Relaxed point defects in ZnInAsTe (Pmn21)

Each is one defect in a periodic cell, named by the atoms that it adds and removes. Nearby atoms may have rearranged, and its site needn't be the most stable one. Unless it was free, the lattice is the bulk crystal's, which may come from another functional.

One interstitial As atom (As13In12Te12Zn12, charge -3), loosely relaxed in r2SCAN:
49
Lattice="0 8.6461 -6.1155 0 8.6461 6.1155 12.956 0 0" pbc="T T T"
Te 2.334 9.701 -4.887
Te 10.845 9.842 -4.68
Te 6.485 9.999 -4.393
Zn 2.232 7.577 -3.338
Zn 6.498 7.567 -3.332
Zn 10.829 7.573 -3.328
In 2.1 11.99 -3.171
In 10.575 12.501 -2.859
In 6.62 12.201 -2.701
As 0.084 2.983 -1.751
Te 8.653 7.513 -1.757
Te 0.068 7.714 -1.835
Te 4.358 7.552 -1.725
As 4.394 3.072 -1.624
As 8.656 3.214 -1.59
As 4.227 11.891 -1.582
As 12.892 11.883 -1.635
As 8.665 11.516 -1.237
Zn 4.964 0.95 -0.533
In 0.141 5.212 -0.433
Zn 4.302 9.825 -0.331
Zn 12.859 9.88 -0.268
Zn 0.041 1.159 -0.12
Zn 8.527 9.492 -0.059
Zn 8.651 1.394 0.019
In 4.433 5.174 -0.006
In 8.785 5.282 0.013
In 0.063 13.924 0.002
In 8.789 13.888 -0.035
In 4.297 13.971 -0.008
As 11.12 5.446 1.151
Te 2.106 9.62 1.217
As 2.127 5.389 1.273
Te 10.778 9.591 1.383
Te 6.332 9.67 1.359
As 6.543 14.195 1.395
As 6.574 5.435 1.512
As 2.192 14.115 1.545
As 10.882 14.129 1.541
Zn 1.862 7.357 2.65
Zn 10.859 7.325 2.765
Zn 6.246 7.454 2.787
In 2.267 11.885 2.955
In 10.803 11.967 3.024
In 6.51 12.092 2.984
As 9.072 6.073 3.665
Te 3.92 7.428 4.216
Te 12.882 7.606 4.434
Te 7.208 8.227 5.044

One interstitial As atom (As13In12Te12Zn12, charge +2, atomic moments summing to 0.5 μB), loosely relaxed in r2SCAN:
49
Lattice="0 8.6461 -6.1155 0 8.6461 6.1155 12.956 0 0" pbc="T T T"
Te 10.78 9.622 -4.805
Te 2.163 9.662 -4.764
Te 6.458 9.655 -4.755
Zn 6.458 7.472 -3.254
Zn 2.196 7.491 -3.239
Zn 10.799 7.552 -3.17
In 2.347 12.006 -3.177
In 10.762 11.966 -3.18
In 6.474 11.979 -3.098
Te 0.017 7.58 -1.72
Te 4.325 7.601 -1.694
Te 8.622 7.581 -1.716
As 0.046 11.833 -1.68
As 4.304 3.144 -1.579
As 0.035 3.166 -1.555
As 8.645 11.805 -1.587
As 8.552 3.154 -1.543
As 4.356 11.794 -1.548
Zn 0.007 1.186 -0.171
Zn 4.325 1.158 -0.205
Zn 8.592 1.151 -0.187
Zn 0.064 9.751 -0.217
Zn 4.313 9.782 -0.201
Zn 8.59 9.777 -0.214
In 0.019 5.274 0.002
In 4.324 5.266 -0.049
In 8.578 5.278 -0.008
In 4.347 13.937 -0.046
In 8.533 13.953 -0.028
In 0.193 14.081 -0.025
As 11.228 11.906 0.186
Te 6.459 9.659 1.349
As 10.778 5.452 1.423
Te 2.165 9.673 1.357
As 2.174 5.499 1.463
As 6.444 5.457 1.481
Te 10.739 9.51 1.454
As 2.248 14.123 1.527
As 6.445 14.11 1.513
As 10.778 14.108 1.479
Zn 6.447 7.459 2.831
Zn 2.2 7.473 2.856
Zn 10.771 7.224 3.042
In 2.166 11.978 3.035
In 6.435 11.971 3.02
In 10.765 11.985 3.233
Te 4.325 7.611 4.411
Te 8.585 7.608 4.415
Te 0.027 7.658 4.387

One interstitial In atom (As12In13Te12Zn12, charge +3), relaxed in r2SCAN:
49
Lattice="0 8.6461 -6.1155 0 8.6461 6.1155 12.956 0 0" pbc="T T T"
Te 6.433 9.63 -4.767
Te 10.83 9.634 -4.768
Te 2.151 9.656 -4.744
Zn 2.162 7.475 -3.232
Zn 6.45 7.459 -3.22
Zn 10.825 7.461 -3.223
In 6.299 11.855 -3.064
In 10.97 11.861 -3.07
In 2.155 11.955 -3.085
Te 0.005 7.623 -1.682
Te 4.315 7.623 -1.677
Te 8.638 7.683 -1.739
As 0.016 3.141 -1.559
As 4.297 3.14 -1.562
As 8.634 3.146 -1.646
As 8.631 11.838 -1.588
As 0.066 11.802 -1.511
As 4.244 11.797 -1.509
Zn 0.036 1.145 -0.202
Zn 4.269 1.147 -0.201
In 8.637 5.306 -0.211
Zn 0.034 9.791 -0.164
Zn 4.28 9.789 -0.159
In 0.162 5.284 -0.097
In 4.162 5.282 -0.098
Zn 8.643 9.737 -0.094
Zn 8.63 1.418 0.008
In 0.036 13.941 -0.004
In 4.284 13.938 -0.005
In 8.635 13.91 0.209
Te 6.461 9.716 1.345
As 10.81 5.452 1.446
Te 2.157 9.678 1.396
Te 10.817 9.721 1.352
As 6.468 5.441 1.456
As 2.16 14.136 1.508
As 6.412 14.121 1.519
As 10.861 14.123 1.517
As 2.162 5.486 1.564
Zn 6.393 7.55 2.842
Zn 10.89 7.553 2.84
Zn 2.165 7.516 2.896
In 8.642 5.396 3.011
In 2.155 12.009 3.03
In 6.426 12.007 3.059
In 10.843 12.014 3.063
Te 0.014 7.599 4.426
Te 4.311 7.598 4.428
Te 8.642 7.736 4.517

Te in place of one In atom (As12In11Te13Zn12, charge +1), relaxed in r2SCAN:
48
Lattice="0 8.6461 -6.1155 0 8.6461 6.1155 12.956 0 0" pbc="T T T"
Te 2.211 9.681 -4.784
Te 6.474 9.659 -4.757
Te 10.737 9.688 -4.788
Zn 2.206 7.495 -3.269
Zn 10.737 7.499 -3.285
Zn 6.478 7.471 -3.229
In 6.477 11.974 -3.07
In 2.172 11.877 -2.979
In 10.795 11.889 -2.988
Te 12.943 7.937 -1.95
Te 4.316 7.618 -1.671
Te 8.637 7.619 -1.673
As 4.34 3.161 -1.58
As 8.602 3.164 -1.586
As 12.947 3.102 -1.525
As 4.348 11.787 -1.533
As 8.616 11.791 -1.544
As 0.003 11.866 -1.525
Zn 4.348 1.16 -0.223
Zn 8.598 1.165 -0.227
Zn 12.953 9.869 -0.168
Zn 12.953 1.116 -0.098
Zn 4.331 9.803 -0.139
Zn 8.633 9.809 -0.145
In 4.353 5.272 -0.038
In 8.606 5.271 -0.041
Te 0.014 5.354 0.019
In 4.311 13.92 -0.002
In 8.64 13.913 -0.002
In 0.002 13.971 0.022
Te 2.138 9.688 1.391
Te 6.483 9.668 1.397
Te 10.816 9.693 1.396
As 6.479 5.464 1.508
As 2.161 14.13 1.502
As 6.475 14.146 1.47
As 10.792 14.131 1.494
As 2.235 5.381 1.603
As 10.735 5.394 1.589
Zn 2.139 7.486 2.878
Zn 6.484 7.464 2.886
Zn 10.819 7.49 2.879
In 6.469 12.031 3.007
In 2.181 12.029 3.069
In 10.76 12.039 3.068
Te 0.001 7.626 4.429
Te 4.309 7.585 4.405
Te 8.651 7.581 4.413

As in place of one Zn atom (As13In12Te12Zn11, charge +3), relaxed in r2SCAN:
48
Lattice="0 8.6461 -6.1155 0 8.6461 6.1155 12.956 0 0" pbc="T T T"
Te 2.166 9.691 -4.776
Te 10.783 9.684 -4.771
Te 6.47 9.678 -4.738
Zn 2.257 7.544 -3.266
Zn 10.71 7.534 -3.259
Zn 6.479 7.495 -3.232
In 2.278 11.942 -3.071
In 10.684 11.942 -3.073
In 6.478 12 -3.076
Te 0.004 7.595 -1.697
Te 4.328 7.59 -1.666
Te 8.632 7.588 -1.667
As 4.346 3.147 -1.584
As 8.606 3.147 -1.581
As 12.953 3.162 -1.576
As 0.003 11.852 -1.569
As 4.355 11.836 -1.525
As 8.606 11.84 -1.527
Zn 4.389 9.799 -0.253
Zn 8.551 9.802 -0.26
Zn 4.343 1.163 -0.196
Zn 8.602 1.17 -0.184
Zn 12.949 1.171 -0.172
As 12.95 9.817 -0.184
In 4.335 5.242 0
In 8.61 5.244 -0.002
In 4.347 13.984 -0.017
In 8.631 13.985 -0.015
In 12.953 5.171 0.108
In 0.008 13.985 0.118
Te 2.164 9.693 1.378
Te 6.476 9.678 1.397
Te 10.775 9.677 1.38
As 2.17 5.432 1.515
As 10.777 5.431 1.51
As 6.474 5.464 1.495
As 2.191 14.161 1.513
As 6.486 14.172 1.48
As 10.782 14.153 1.517
Zn 2.129 7.392 2.91
Zn 10.828 7.385 2.912
Zn 6.484 7.459 2.861
In 6.475 12.045 3.009
In 2.17 12.113 3.123
In 10.777 12.099 3.118
Te 0.001 7.591 4.446
Te 4.311 7.643 4.383
Te 8.645 7.648 4.391

Zn in place of one Te atom (As12In12Te11Zn13, charge -2), relaxed in r2SCAN:
48
Lattice="0 8.6461 -6.1155 0 8.6461 6.1155 12.956 0 0" pbc="T T T"
Te 2.051 9.654 -4.861
Te 10.827 9.648 -4.827
Te 6.455 9.707 -4.7
Zn 2.138 7.428 -3.349
Zn 10.814 7.412 -3.318
Zn 6.47 7.455 -3.219
In 2.123 11.942 -3.114
In 10.842 11.948 -3.104
In 6.491 12.024 -3.002
Te 0.004 7.613 -1.708
Te 4.275 7.603 -1.705
Te 8.673 7.599 -1.693
As 4.264 3.167 -1.581
As 12.945 3.34 -1.57
As 0.007 11.662 -1.575
As 4.294 11.816 -1.577
As 8.682 11.817 -1.555
As 8.671 3.185 -1.543
Zn 12.856 1.172 -0.575
In 12.896 14.089 -0.541
Zn 4.282 1.178 -0.165
Zn 8.612 1.18 -0.156
Zn 4.274 9.83 -0.18
Zn 8.716 9.82 -0.162
Zn 0.003 9.744 -0.099
In 4.269 5.262 0.018
In 4.275 13.916 0.035
In 8.72 5.289 0.06
In 0.01 5.375 0.094
In 8.649 13.912 0.064
Te 6.493 9.693 1.347
As 2.016 14.111 1.339
Te 2.18 9.615 1.445
As 10.901 14.089 1.38
As 6.487 5.451 1.466
Te 10.809 9.592 1.489
As 6.455 14.083 1.526
As 2.179 5.553 1.605
As 10.826 5.58 1.648
Zn 6.503 7.466 2.806
In 10.81 12.039 3.004
In 2.112 12.051 2.973
In 6.475 11.992 3.121
Zn 2.178 7.451 3.256
Zn 10.872 7.466 3.383
Zn 0.108 7.726 4.378
Te 4.475 7.603 4.482
Te 8.521 7.604 4.501

Zn in place of one Te atom (As12In12Te11Zn13, charge -4), loosely relaxed in r2SCAN:
48
Lattice="0 8.6461 -6.1155 0 8.6461 6.1155 12.956 0 0" pbc="T T T"
Te 6.475 9.673 -4.704
Te 2.219 9.676 -4.624
Te 10.74 9.681 -4.63
Zn 2.169 7.364 -3.236
Zn 6.48 7.427 -3.201
Zn 10.787 7.381 -3.228
In 2.085 12.042 -3.007
In 6.483 12.049 -3.027
In 10.887 12.05 -3.017
Te 0.003 7.674 -1.674
As 4.278 3.12 -1.577
As 8.655 3.119 -1.588
Te 4.329 7.569 -1.648
Te 8.627 7.585 -1.643
As 4.319 11.881 -1.557
As 8.651 11.893 -1.561
As 12.941 2.772 -1.486
As 0.007 12.079 -1.42
In 12.924 14.874 -0.587
Zn 4.295 1.117 -0.188
Zn 8.657 1.129 -0.183
In 12.954 5.138 -0.192
Zn 4.298 9.859 -0.223
Zn 8.66 9.881 -0.213
Zn 12.953 9.95 -0.245
Zn 0.009 0.641 0.029
In 4.274 5.208 0.041
In 8.677 5.209 0.023
In 4.233 13.931 0.125
In 8.723 13.945 0.119
Te 2.194 9.632 1.313
Te 10.764 9.641 1.32
Te 6.477 9.649 1.355
As 1.972 14.073 1.443
As 2.105 5.461 1.47
As 6.482 5.472 1.47
As 10.84 5.47 1.455
As 6.479 14.083 1.526
As 10.977 14.085 1.455
Zn 6.488 7.437 2.943
Zn 1.936 7.358 3.047
In 2.055 11.949 3.029
In 10.88 11.956 3.028
Zn 11.05 7.343 3.056
In 6.464 11.955 3.085
Zn 0.018 8.343 3.996
Te 4.308 7.549 4.433
Te 8.662 7.574 4.438

Zn in place of one Te atom (As12In12Te11Zn13, charge +1, atomic moments summing to 0.5 μB), loosely relaxed in r2SCAN:
48
Lattice="0 8.6461 -6.1155 0 8.6461 6.1155 12.956 0 0" pbc="T T T"
Te 2.114 9.649 -4.788
Te 6.452 9.669 -4.723
Te 10.756 9.676 -4.704
Zn 2.174 7.462 -3.252
Zn 10.778 7.447 -3.22
Zn 6.472 7.461 -3.213
In 2.15 11.942 -3.032
In 6.482 11.99 -3.04
In 10.807 11.99 -2.997
Te 0.006 7.618 -1.708
Te 4.308 7.601 -1.67
Te 8.635 7.599 -1.66
As 0.001 3.232 -1.572
As 4.322 3.168 -1.569
As 4.321 11.79 -1.557
As 8.634 3.173 -1.53
As 0.007 11.781 -1.531
As 8.632 11.799 -1.538
Zn 4.302 1.195 -0.17
Zn 4.33 9.804 -0.169
Zn 8.619 9.799 -0.165
Zn 12.955 9.771 -0.188
Zn 8.608 1.19 -0.149
Zn 12.883 1.322 -0.14
In 12.929 13.982 -0.098
In 0.006 5.341 -0.011
In 4.348 5.263 0
In 8.642 5.286 0.031
In 4.302 13.88 0.029
In 8.635 13.886 0.052
Te 2.145 9.703 1.393
Te 6.481 9.682 1.405
Te 10.811 9.711 1.394
As 2.162 5.401 1.495
As 10.828 5.45 1.529
As 6.488 5.467 1.523
As 2.119 14.132 1.459
As 6.463 14.12 1.508
As 10.805 14.114 1.5
Zn 2.593 7.453 2.603
Zn 10.566 7.499 2.731
Zn 6.5 7.472 2.882
In 6.488 12.017 3.074
In 10.781 12.036 3.092
In 2.164 12.052 3.064
Te 4.36 7.601 4.485
Te 8.646 7.605 4.494
Zn 12.387 7.726 4.826

Zn in place of one Te atom (As12In12Te11Zn13, charge -3, atomic moments summing to 0.5 μB), relaxed in r2SCAN:
48
Lattice="0 8.6461 -6.1155 0 8.6461 6.1155 12.956 0 0" pbc="T T T"
Te 2.098 9.668 -4.781
Te 10.805 9.676 -4.763
Te 6.452 9.685 -4.694
Zn 2.152 7.422 -3.305
Zn 10.796 7.429 -3.287
Zn 6.476 7.443 -3.205
In 2.125 11.982 -3.083
In 10.851 11.992 -3.077
In 6.489 12.042 -3.024
Te 0 7.633 -1.696
Te 4.297 7.593 -1.684
Te 8.654 7.595 -1.673
As 4.292 3.119 -1.58
As 8.643 3.134 -1.563
As 4.313 11.846 -1.569
As 8.664 11.846 -1.557
As 12.94 3.227 -1.54
As 0.01 11.784 -1.534
In 12.913 14.258 -0.455
Zn 12.891 1.067 -0.432
Zn 4.283 1.128 -0.166
Zn 4.287 9.845 -0.197
Zn 8.697 9.844 -0.181
Zn 8.619 1.152 -0.142
Zn 12.952 9.811 -0.146
In 4.276 5.223 0.006
In 8.706 5.238 0.028
In 0.007 5.329 0.035
In 4.265 13.936 0.054
In 8.67 13.934 0.072
Te 6.488 9.663 1.341
Te 2.19 9.648 1.386
Te 10.79 9.628 1.421
As 2.038 14.092 1.415
As 10.892 14.089 1.443
As 2.177 5.529 1.549
As 6.486 5.462 1.451
As 6.463 14.088 1.52
As 10.812 5.556 1.577
Zn 6.502 7.446 2.862
In 2.113 12.016 3.016
In 10.814 12.01 3.025
Zn 2.07 7.457 3.122
In 6.469 11.965 3.08
Zn 10.951 7.447 3.242
Zn 0.083 7.787 4.322
Te 4.397 7.581 4.437
Te 8.585 7.601 4.474

Zn in place of one As atom (As11In12Te12Zn13, charge +3), relaxed in r2SCAN:
48
Lattice="0 8.6461 -6.1155 0 8.6461 6.1155 12.956 0 0" pbc="T T T"
Te 2.179 9.646 -4.784
Te 10.803 9.637 -4.762
Te 6.488 9.667 -4.727
Zn 6.469 7.458 -3.257
Zn 2.248 7.468 -3.23
Zn 10.687 7.455 -3.211
In 2.382 12.011 -3.209
In 10.552 12.022 -3.228
In 6.465 11.997 -3.091
Zn 0.008 10.599 -2.443
Te 12.947 7.579 -1.758
Te 4.342 7.598 -1.674
Te 8.589 7.594 -1.668
As 4.333 3.17 -1.566
As 8.62 3.167 -1.566
As 12.954 3.172 -1.582
As 4.332 11.788 -1.522
As 8.607 11.805 -1.536
Zn 0.009 1.196 -0.207
Zn 4.407 1.173 -0.219
Zn 8.584 1.179 -0.208
Zn 4.362 9.768 -0.185
Zn 8.599 9.782 -0.206
In 4.365 13.962 -0.061
In 8.577 13.971 -0.06
In 0.012 5.211 0.029
In 4.354 5.27 -0.009
In 8.593 5.265 -0.006
Zn 12.955 9.445 0.067
In 12.949 14.427 0.355
Te 2.2 9.708 1.363
Te 6.486 9.684 1.37
Te 10.753 9.709 1.36
As 2.159 5.519 1.485
As 6.474 5.487 1.517
As 10.806 5.525 1.467
As 2.255 14.101 1.513
As 6.471 14.118 1.482
As 10.687 14.1 1.515
Zn 2.201 7.497 2.886
Zn 6.488 7.495 2.869
Zn 10.766 7.494 2.879
In 6.476 12.004 3.035
In 2.169 12.001 3.093
In 10.781 12 3.094
Te 0.004 7.648 4.378
Te 4.333 7.628 4.409
Te 8.642 7.636 4.413

Zn in place of one As atom (As11In12Te12Zn13, charge -3), relaxed in r2SCAN:
48
Lattice="0 8.6461 -6.1155 0 8.6461 6.1155 12.956 0 0" pbc="T T T"
Te 2.184 9.682 -4.795
Te 6.475 9.733 -4.761
Te 10.767 9.679 -4.802
Zn 6.491 7.517 -3.285
Zn 2.18 7.517 -3.233
Zn 10.799 7.516 -3.234
In 6.473 12.031 -2.955
In 11.029 12.035 -3.001
In 1.919 12.057 -3.005
Te 0.011 7.638 -1.669
Te 4.359 7.664 -1.694
Te 8.617 7.666 -1.69
As 4.317 3.175 -1.562
As 8.641 3.18 -1.564
As 12.954 3.157 -1.562
As 4.251 11.848 -1.621
As 8.697 11.858 -1.62
Zn 0 11.596 -1.481
Zn -0.001 1.132 -0.218
Zn 4.307 1.143 -0.215
Zn 8.638 1.147 -0.217
Zn 4.298 9.893 -0.195
Zn 8.65 9.9 -0.196
In -0.001 5.319 -0.054
Zn 12.95 9.811 -0.054
In 0.016 13.706 -0.125
In 4.318 5.312 -0.018
In 8.648 5.312 -0.013
In 4.286 13.878 0.043
In 8.679 13.881 0.047
As 2.175 5.48 1.433
As 10.787 5.473 1.447
Te 6.475 9.707 1.372
As 6.48 5.446 1.475
Te 2.215 9.644 1.458
Te 10.736 9.636 1.46
As 6.483 14.125 1.499
As 2.134 14.168 1.525
As 10.839 14.172 1.515
Zn 6.473 7.448 2.841
Zn 2.151 7.423 2.885
Zn 10.795 7.417 2.898
In 2.15 12.038 3.046
In 10.807 12.042 3.038
In 6.478 12.026 3.076
Te -0.001 7.601 4.427
Te 4.34 7.561 4.431
Te 8.603 7.56 4.434

Zn in place of one As atom (As11In12Te12Zn13, charge +2, atomic moments summing to 0.5 μB), loosely relaxed in r2SCAN:
48
Lattice="0 8.6461 -6.1155 0 8.6461 6.1155 12.956 0 0" pbc="T T T"
Te 2.198 9.613 -4.816
Te 6.491 9.672 -4.736
Te 10.836 9.706 -4.724
Zn 2.193 7.456 -3.268
Zn 6.458 7.47 -3.243
Zn 10.752 7.53 -3.195
In 2.301 11.891 -3.176
In 10.538 12.069 -3.208
In 6.473 12.004 -3.097
Te 0.01 7.59 -1.726
Te 4.308 7.578 -1.689
Te 8.608 7.603 -1.676
As 0.005 3.163 -1.576
As 4.331 3.171 -1.57
As 8.627 3.162 -1.561
As 4.348 11.79 -1.546
As 8.602 11.831 -1.509
Zn 0.122 11.871 -1.519
Zn 0.023 1.177 -0.201
Zn 4.375 1.164 -0.223
Zn 8.635 1.188 -0.167
Zn 4.367 9.775 -0.214
Zn 8.604 9.786 -0.206
In 0.042 5.243 0
In 4.336 5.26 0.007
In 8.607 5.268 -0.011
In 4.316 13.936 -0.034
In 8.59 13.984 0.003
Zn 0.02 9.451 0.062
In 12.846 14.058 0.109
Te 2.217 9.708 1.374
Te 6.487 9.682 1.375
Te 10.766 9.751 1.358
As 2.164 5.461 1.522
As 6.485 5.491 1.506
As 10.824 5.551 1.464
As 2.154 14.095 1.457
As 6.443 14.131 1.488
As 10.696 14.172 1.555
Zn 2.183 7.462 2.889
Zn 6.502 7.488 2.878
Zn 10.799 7.516 2.891
In 6.476 12.017 3.043
In 2.168 12.038 3.078
In 10.788 12.056 3.099
Te 0.004 7.621 4.405
Te 4.344 7.61 4.407
Te 8.656 7.645 4.432

Zn in place of one As atom (As11In12Te12Zn13, charge -2, atomic moments summing to 0.5 μB), relaxed in r2SCAN:
48
Lattice="0 8.6461 -6.1155 0 8.6461 6.1155 12.956 0 0" pbc="T T T"
Te 2.189 9.637 -4.84
Te 6.47 9.717 -4.752
Te 10.759 9.694 -4.82
Zn 6.473 7.506 -3.264
Zn 2.191 7.516 -3.228
Zn 10.775 7.572 -3.221
In 2.018 11.877 -2.998
In 6.481 12.038 -3
In 10.95 12.028 -3.036
Te 4.342 7.647 -1.666
Te 0.013 7.668 -1.677
Te 8.606 7.672 -1.682
As 4.326 3.174 -1.561
As 8.625 3.176 -1.567
As 12.951 3.167 -1.561
As 4.302 11.827 -1.601
As 8.671 11.867 -1.617
Zn 12.934 11.711 -1.542
Zn 4.339 1.136 -0.231
Zn 8.615 1.148 -0.219
Zn 12.938 1.113 -0.244
Zn 4.346 9.873 -0.182
Zn 8.641 9.905 -0.205
Zn 0.074 9.802 -0.051
In 0.001 5.308 -0.014
In 4.289 5.289 0.008
In 8.632 5.31 -0.028
In 12.929 13.693 0.025
In 4.285 13.889 0.022
In 8.673 13.913 0.024
As 10.769 5.489 1.441
Te 6.501 9.704 1.389
Te 10.788 9.712 1.398
As 2.152 5.402 1.504
As 6.471 5.458 1.464
Te 2.231 9.659 1.453
As 6.476 14.144 1.479
As 2.152 14.163 1.537
As 10.793 14.206 1.559
Zn 6.482 7.448 2.843
Zn 2.137 7.397 2.886
Zn 10.816 7.46 2.853
In 2.159 12.047 3.069
In 6.475 12.046 3.057
In 10.792 12.063 3.062
Te 12.944 7.533 4.435
Te 4.339 7.562 4.41
Te 8.627 7.588 4.404

In in place of one Te atom (As12In13Te11Zn12, charge +1), relaxed in r2SCAN:
48
Lattice="0 8.6461 -6.1155 0 8.6461 6.1155 12.956 0 0" pbc="T T T"
Te 2.125 9.659 -4.793
Te 10.798 9.673 -4.763
Te 6.477 9.664 -4.718
Zn 2.172 7.439 -3.28
Zn 10.795 7.431 -3.276
Zn 6.481 7.454 -3.207
In 2.155 11.925 -3.026
In 10.801 11.946 -3.005
In 6.476 11.981 -3.031
Te 0.006 7.638 -1.729
Te 4.299 7.593 -1.681
Te 8.663 7.588 -1.684
As 4.329 3.163 -1.554
As 8.634 3.169 -1.556
As 0.002 3.368 -1.579
As 0.006 11.69 -1.554
As 4.319 11.779 -1.544
As 8.632 11.798 -1.54
Zn 4.321 1.192 -0.154
Zn 8.625 1.202 -0.157
Zn 12.92 1.458 -0.204
Zn 12.952 9.736 -0.165
Zn 4.319 9.78 -0.164
Zn 8.62 9.79 -0.186
In 0.025 13.912 -0.209
In 4.346 5.267 0.005
In 8.623 5.269 0.008
In 0.006 5.421 0.001
In 4.316 13.87 0.045
In 8.659 13.878 0.06
Te 2.137 9.709 1.418
Te 6.479 9.667 1.394
Te 10.805 9.713 1.403
As 2.122 14.102 1.442
As 10.868 14.101 1.439
As 2.157 5.4 1.509
As 10.811 5.407 1.513
As 6.485 5.463 1.528
As 6.481 14.115 1.51
Zn 2.618 7.451 2.597
Zn 10.359 7.463 2.599
Zn 6.487 7.469 2.886
In 6.48 12.007 3.067
In 2.179 12.075 3.084
In 10.784 12.075 3.083
Te 4.353 7.597 4.5
Te 8.626 7.603 4.503
In 12.856 7.8 4.706

In in place of one Te atom (As12In13Te11Zn12, charge +3), relaxed in r2SCAN:
48
Lattice="0 8.6461 -6.1155 0 8.6461 6.1155 12.956 0 0" pbc="T T T"
Te 2.199 9.645 -4.706
Te 6.479 9.645 -4.72
Te 10.757 9.648 -4.705
Zn 2.159 7.448 -3.191
Zn 10.808 7.45 -3.194
Zn 6.484 7.46 -3.217
In 6.468 11.967 -3.066
In 2.206 11.968 -2.999
In 10.736 11.964 -2.988
Te 0.004 7.575 -1.684
Te 4.321 7.571 -1.677
Te 8.643 7.566 -1.677
As 0.008 3.17 -1.616
As 12.952 11.765 -1.591
As 4.384 3.142 -1.532
As 8.587 3.141 -1.537
As 4.342 11.774 -1.534
As 8.596 11.771 -1.533
Zn 4.346 1.173 -0.153
Zn 8.609 1.176 -0.153
Zn 4.409 9.755 -0.217
Zn 8.52 9.753 -0.223
Zn 12.949 9.761 -0.222
In 4.378 5.258 0
In 8.591 5.253 0.001
In 12.95 5.314 0.017
In 4.361 13.869 0.009
In 8.607 13.869 0.007
Zn 0.002 1.62 0.222
In 0.007 13.546 0.269
Te 6.47 9.628 1.422
Te 2.151 9.706 1.383
Te 10.782 9.701 1.37
As 2.175 5.366 1.469
As 10.783 5.367 1.485
As 6.482 5.461 1.541
As 2.2 14.13 1.497
As 6.484 14.123 1.512
As 10.767 14.132 1.494
Zn 2.622 7.404 2.581
Zn 10.34 7.41 2.588
Zn 6.481 7.44 2.926
In 6.483 11.995 3.025
In 2.266 12.057 3.117
In 10.704 12.055 3.11
In 12.93 8.762 3.631
Te 4.329 7.594 4.497
Te 8.632 7.596 4.498

In in place of one Te atom (As12In13Te11Zn12, charge -1), relaxed in r2SCAN:
48
Lattice="0 8.6461 -6.1155 0 8.6461 6.1155 12.956 0 0" pbc="T T T"
Te 2.089 9.689 -4.843
Te 10.809 9.687 -4.82
Te 6.465 9.722 -4.721
Zn 10.817 7.448 -3.324
Zn 2.142 7.458 -3.339
Zn 6.476 7.474 -3.247
In 2.14 12 -3.106
In 10.823 11.988 -3.096
In 6.488 12.044 -3.037
Te 4.288 7.62 -1.73
Te 8.672 7.617 -1.722
Te 0.004 7.653 -1.731
As 4.287 3.183 -1.592
As 8.653 3.203 -1.563
As -0.001 3.385 -1.602
As 0.006 11.692 -1.601
As 4.307 11.835 -1.592
As 8.664 11.832 -1.572
Zn 12.896 1.359 -0.376
In 12.91 14.002 -0.371
Zn 4.304 1.199 -0.183
Zn 8.608 1.211 -0.178
Zn 4.302 9.835 -0.217
Zn 8.68 9.825 -0.2
Zn 0.01 9.777 -0.134
In 4.299 5.288 -0.018
In 8.688 5.313 0.016
In 0.024 5.42 0.048
In 4.292 13.938 0.004
In 8.645 13.925 0.035
Te 6.489 9.702 1.333
Te 10.801 9.648 1.427
Te 2.193 9.668 1.39
As 2.063 14.131 1.365
As 10.865 14.104 1.405
As 6.488 5.478 1.452
As 2.193 5.562 1.549
As 6.461 14.109 1.498
As 10.821 5.56 1.574
Zn 6.496 7.483 2.801
In 10.791 12.047 3.015
In 2.147 12.06 2.978
Zn 2.271 7.498 3.082
Zn 10.702 7.486 3.132
In 6.474 12.013 3.078
In 0.063 7.776 4.359
Te 4.462 7.631 4.459
Te 8.513 7.629 4.488

In in place of one Te atom (As12In13Te11Zn12, charge -3), relaxed in r2SCAN:
48
Lattice="0 8.6461 -6.1155 0 8.6461 6.1155 12.956 0 0" pbc="T T T"
Te 2.187 9.718 -4.677
Te 6.478 9.672 -4.7
Te 10.78 9.721 -4.69
Zn 2.174 7.445 -3.265
Zn 10.785 7.457 -3.265
Zn 6.481 7.449 -3.198
In 6.484 12.063 -3.061
In 2.126 12.05 -3.024
In 10.842 12.049 -3.035
Te 0.002 7.638 -1.7
Te 4.316 7.589 -1.666
Te 8.642 7.594 -1.665
As 4.319 3.096 -1.581
As 8.613 3.089 -1.588
As 4.335 11.886 -1.565
As 8.633 11.888 -1.568
As 12.946 3.104 -1.494
As 0.004 11.867 -1.49
Zn 0.019 1.024 -0.161
Zn 4.312 1.113 -0.167
Zn 8.644 1.116 -0.162
Zn 12.951 9.836 -0.198
Zn 4.316 9.867 -0.236
Zn 8.642 9.874 -0.23
In 12.948 14.248 -0.185
In 4.291 5.201 -0.01
In 8.653 5.197 -0.023
In -0.001 5.281 -0.039
In 4.28 13.953 0.07
In 8.682 13.957 0.069
Te 6.477 9.648 1.337
Te 2.204 9.684 1.318
Te 10.751 9.685 1.324
As 6.477 5.486 1.444
As 2.168 5.486 1.475
As 10.774 5.488 1.459
As 2.105 14.068 1.525
As 6.48 14.108 1.521
As 10.851 14.071 1.536
Zn 6.483 7.442 2.922
Zn 2.059 7.465 2.921
Zn 10.91 7.45 2.921
In 6.465 11.955 3.038
In 2.114 11.961 3.072
In 10.819 11.96 3.076
In 0.004 7.788 4.308
Te 4.326 7.576 4.423
Te 8.638 7.586 4.425
